Relaxed point defects in MgBeSn2P4 (I-4)

Each is one defect in a periodic cell, named by the atoms that it adds and removes. Nearby atoms may have rearranged, and its site needn't be the most stable one. Unless it was free, the lattice is the bulk crystal's, which may come from another functional.

One interstitial S atom (Be6Mg6P24SSn12, charge +2), loosely relaxed in HSE06:
49
Lattice="2.8063 -8.4188 -5.6701 2.8063 8.4188 -5.6701 8.4188 -2.8063 5.6701" pbc="T T T"
S 5.392 1.689 -9.127
Be 5.629 -2.881 -8.517
Sn 8.636 -0.218 -8.324
P 4.384 1.248 -7.254
P 4.35 -4.111 -7.191
P 6.924 -1.662 -7.176
Mg 2.877 -2.704 -5.75
Mg 2.872 2.895 -5.75
Sn 5.684 -5.589 -5.691
Mg 8.473 -2.889 -5.63
Sn 5.796 -0.106 -5.598
P 4.416 -7.443 -4.355
P 4.127 4.332 -4.156
P 7.15 -4.371 -4.084
P 12.762 -4.433 -4.135
P 9.74 -1.288 -4.149
P 4.122 -1.244 -4.148
P 7.227 1.299 -4.13
Be 2.657 -4.812 -2.861
Sn 11.107 -2.994 -2.902
Be 2.842 0.041 -2.886
Be 8.484 -0.001 -2.865
Be 8.407 -5.695 -2.846
Sn 5.679 -2.733 -2.825
Sn 5.657 2.808 -2.828
P 1.582 -1.241 -1.599
P 9.724 1.29 -1.581
P 9.718 -9.94 -1.543
P 7.178 -6.912 -1.478
P 9.599 -4.408 -1.52
P 4.118 -4.22 -1.491
P 7.213 -1.208 -1.544
P 4.102 1.262 -1.54
P 7.198 4.325 -1.521
Mg 11.132 5.43 -0.127
Sn 8.481 -8.427 0.023
Mg 5.629 -5.602 -0.023
Sn 8.434 -2.77 -0.024
Sn 2.807 -2.719 0.027
Mg 5.649 0.008 -0.017
Sn 8.418 2.74 -0.015
P 9.788 -6.799 1.426
P 10.041 -1.516 1.44
P 6.821 -3.968 1.472
P 4.455 -1.575 1.519
P 6.901 1.501 1.537
Sn 8.301 -5.432 2.828
Be 5.639 -2.809 2.843
Sn 8.47 -0.028 2.796

One interstitial S atom (Be6Mg6P24SSn12, charge +1, atomic moments summing to 0.5 μB), relaxed in HSE06:
49
Lattice="2.8063 -8.4188 -5.6701 2.8063 8.4188 -5.6701 8.4188 -2.8063 5.6701" pbc="T T T"
Be 5.622 -2.798 -8.51
Sn 8.617 -0.181 -8.351
Be 5.291 2.976 -8.299
P 4.366 -4.061 -7.195
P 6.849 -1.526 -7.169
P 4.234 1.555 -7.064
Sn 5.938 -5.514 -5.926
Mg 13.822 -2.809 -5.721
Mg 2.822 -2.825 -5.633
Mg 8.424 -2.768 -5.634
Sn 5.625 0.053 -5.643
Sn 11.21 0.07 -5.599
P 4.807 -7.381 -4.657
S 3.086 -6.29 -4.403
P 4.08 -1.247 -4.152
P 7.247 1.281 -4.194
P 9.686 -6.866 -4.119
P 7.171 -4.33 -4.099
P 12.747 -4.326 -4.09
P 9.698 -1.249 -4.098
P 4.106 4.385 -4.132
Be 2.832 0.06 -2.872
Sn 5.753 2.866 -2.947
Be 8.444 -5.617 -2.825
Sn 5.582 -2.787 -2.839
Sn 11.208 -2.795 -2.777
Be 8.431 0.021 -2.824
Sn 11.098 2.963 -2.763
P 4.27 1.286 -1.71
P 9.595 -9.869 -1.552
P 7.162 -6.846 -1.506
P 9.687 -4.363 -1.488
P 4.003 -4.303 -1.533
P 7.163 -1.277 -1.543
P 1.553 -1.152 -1.493
P 9.644 1.334 -1.487
P 7.154 4.404 -1.513
Mg 5.599 -5.555 -0.047
Sn 8.423 -2.791 0.005
Sn 2.791 -2.744 0.011
Mg 5.665 0.026 -0.025
Sn 8.383 2.854 0.036
Mg 11.156 0.078 0.069
P 6.821 -3.998 1.516
P 4.443 -1.572 1.498
P 9.933 -1.51 1.549
P 9.818 -6.955 1.632
Be 5.612 -2.786 2.839
Sn 8.414 0.017 2.856

One interstitial S atom (Be6Mg6P24SSn12), relaxed in HSE06:
49
Lattice="2.8063 -8.4188 -5.6701 2.8063 8.4188 -5.6701 8.4188 -2.8063 5.6701" pbc="T T T"
Be 5.624 -2.804 -8.493
Sn 8.622 -0.114 -8.353
Be 5.313 3.011 -8.32
P 4.392 -4.091 -7.163
P 6.87 -1.507 -7.17
P 4.248 1.583 -7.058
Sn 5.914 -5.571 -5.817
Mg 2.836 -2.831 -5.633
Mg 8.431 -2.754 -5.637
Sn 5.629 0.057 -5.649
P 4.785 -7.466 -4.663
S 3.058 -6.318 -4.366
P 4.087 -1.24 -4.156
P 7.236 1.292 -4.185
P 9.693 -6.861 -4.11
P 7.198 -4.294 -4.089
P 12.764 -4.323 -4.095
P 9.716 -1.241 -4.103
P 4.103 4.396 -4.136
Be 2.803 0.028 -2.87
Sn 5.722 2.862 -2.927
Be 8.455 -5.595 -2.813
Sn 5.585 -2.781 -2.832
Sn 11.238 -2.777 -2.78
Be 8.429 0.022 -2.825
Sn 11.078 2.927 -2.826
P 4.24 1.283 -1.69
P 9.603 -9.911 -1.563
P 1.471 -1.207 -1.572
P 7.201 -6.839 -1.477
P 4.006 -4.285 -1.522
P 9.713 -4.343 -1.487
P 7.159 -1.264 -1.539
P 9.634 1.329 -1.495
P 7.152 4.402 -1.518
Mg 5.592 -5.561 -0.061
Mg 11.094 5.611 -0.056
Sn 8.419 -2.788 0
Sn 2.756 -2.706 -0.019
Mg 5.65 0.03 -0.014
Sn 8.391 2.859 0.036
Sn 8.446 -8.37 0.059
Mg 11.149 0.086 0.07
P 6.799 -4.001 1.487
P 4.414 -1.563 1.499
P 9.925 -1.507 1.548
P 9.815 -6.952 1.608
Be 5.604 -2.787 2.812
Sn 8.413 0.011 2.88

One interstitial S atom (Be6Mg6P24SSn12, charge -1, atomic moments summing to 0.4 μB), loosely relaxed in HSE06:
49
Lattice="2.8063 -8.4188 -5.6701 2.8063 8.4188 -5.6701 8.4188 -2.8063 5.6701" pbc="T T T"
Be 5.593 -2.824 -8.5
Sn 8.647 -0.128 -8.278
Be 5.323 3.02 -8.326
P 4.402 -4.083 -7.156
P 6.81 -1.572 -7.166
P 4.271 1.596 -7.063
Sn 5.911 -5.584 -5.806
Mg 8.42 -2.756 -5.651
Mg 13.91 -2.791 -5.714
Sn 5.616 0.029 -5.655
Mg 2.84 -2.837 -5.63
P 4.806 -7.492 -4.627
S 3.093 -6.298 -4.367
P 7.234 1.28 -4.203
P 9.692 -6.854 -4.119
P 7.212 -4.301 -4.09
P 12.763 -4.323 -4.103
P 4.067 -1.24 -4.144
P 9.703 -1.235 -4.119
P 4.087 4.394 -4.147
Be 2.793 0.028 -2.868
Sn 5.708 2.848 -2.937
Be 8.488 -5.573 -2.824
Sn 5.594 -2.779 -2.822
Sn 11.242 -2.76 -2.777
Be 8.428 0.024 -2.835
Sn 11.076 2.937 -2.823
P 4.228 1.268 -1.691
P 9.571 -9.938 -1.556
P 1.472 -1.195 -1.568
P 7.259 -6.771 -1.475
P 4.003 -4.293 -1.515
P 9.724 -4.343 -1.487
P 7.176 -1.245 -1.535
P 9.628 1.324 -1.502
P 7.142 4.404 -1.536
Mg 5.604 -5.562 -0.065
Sn 8.439 -8.359 0.049
Sn 8.427 -2.786 -0.003
Sn 2.759 -2.699 -0.017
Mg 5.652 0.034 -0.017
Sn 8.386 2.865 0.025
Mg 11.147 0.075 0.062
P 6.793 -3.992 1.482
P 4.412 -1.554 1.482
P 9.928 -1.509 1.549
P 9.814 -6.952 1.612
Be 5.586 -2.785 2.802
Sn 8.401 0.004 2.904

One interstitial S atom (Be6Mg6P24SSn12, charge -2), relaxed in HSE06:
49
Lattice="2.8063 -8.4188 -5.6701 2.8063 8.4188 -5.6701 8.4188 -2.8063 5.6701" pbc="T T T"
Be 5.628 -2.798 -8.538
Be 5.562 2.8 -8.528
P 4.404 -4.095 -7.235
P 6.853 -1.495 -7.213
P 4.249 1.59 -7.192
Sn 5.641 -5.687 -5.729
Mg 8.39 -2.79 -5.694
Sn 5.554 0.043 -5.692
Sn 5.608 5.542 -5.653
P 4.057 -6.889 -4.171
P 7.112 -4.364 -4.21
P 12.76 -4.325 -4.163
P 4.036 -1.317 -4.22
P 9.684 -1.252 -4.174
P 7.123 1.295 -4.167
P 4.044 4.286 -4.144
P 9.536 -6.632 -3.899
Sn 5.551 -2.869 -2.98
Sn 5.619 -8.41 -2.862
Be 8.374 -0.002 -2.868
Be 8.28 -5.437 -2.752
Sn 11.204 -2.807 -2.848
Sn 5.594 2.791 -2.801
Be 3.045 -0.185 -2.666
P 7.075 -1.422 -1.689
P 9.685 -9.946 -1.572
P 4.047 -4.379 -1.57
P 9.71 1.418 -1.625
P 7.13 4.381 -1.55
P 7.102 -6.859 -1.508
P 9.645 -4.28 -1.512
P 1.607 -1.306 -1.493
P 4.239 1.169 -1.417
Mg 11.214 -5.634 -0.115
Sn 8.424 -8.408 -0.04
Mg 5.604 -5.553 0.01
Sn 8.325 2.811 0.049
Sn 8.556 -2.656 0.086
Mg 11.004 -0.062 0.084
Mg 5.904 0.01 0.1
S 8.448 -0.063 0.302
P 9.968 -7.124 1.474
P 6.916 -3.97 1.475
P 4.357 -1.521 1.485
P 10.252 -1.791 1.854
Sn 8.447 -5.517 2.759
Be 5.601 -2.791 2.802
Sn 8.491 -0.027 2.77
Mg 8.422 -2.819 5.613
